Relaxed point defects in CuPd6Sn2 (C2/m)

Each is one defect in a periodic cell, named by the atoms that it adds and removes. Nearby atoms may have rearranged, and its site needn't be the most stable one. Unless it was free, the lattice is the bulk crystal's, which may come from another functional.

One interstitial H atom (Cu4HPd24Sn8), relaxed in r2SCAN with the lattice free:
37
Lattice="0 -8.3198 0 2.0689 12.4797 -8.0128 6.3037 -16.6396 8.5118" pbc="T T T"
Sn 3.049 2.085 -6.056
Sn 3.039 6.194 -6.039
Pd 3.954 -0.029 -4.299
Pd 3.953 4.149 -4.294
Pd 2.233 -2.098 -3.456
Pd 2.274 2.076 -3.465
Pd 4.781 -6.251 -2.298
Pd 4.783 -2.103 -2.323
Sn 3.152 -4.168 -1.707
Sn 3.163 -0.023 -1.715
Pd 1.491 -6.256 -0.679
Pd 1.484 -2.094 -0.686
Pd 5.649 -8.336 -0.42
Pd 5.702 -4.171 -0.433
Cu 4.148 -6.232 0.255
Cu 4.148 -2.116 0.255
Cu 8.338 -12.496 0.541
Cu 8.331 -8.337 0.469
Pd 2.647 -8.336 0.93
Pd 2.594 -4.171 0.944
Pd 6.812 -10.413 1.196
Pd 6.805 -6.256 1.19
Sn 5.144 -12.488 2.218
Sn 5.133 -8.343 2.226
Pd 3.513 -10.422 2.833
Pd 3.515 -6.251 2.809
Pd 7.72 -8.358 3.001
Pd 7.696 -12.498 3.081
Pd 6.022 -14.564 3.976
Pd 6.063 -10.418 3.967
H 7.3 -15.754 4.511
Pd 4.342 -16.669 4.81
Pd 4.343 -12.49 4.805
Pd 6.904 -20.818 5.941
Pd 6.88 -16.678 6.022
Sn 5.257 -18.765 6.55
Sn 5.247 -14.555 6.567
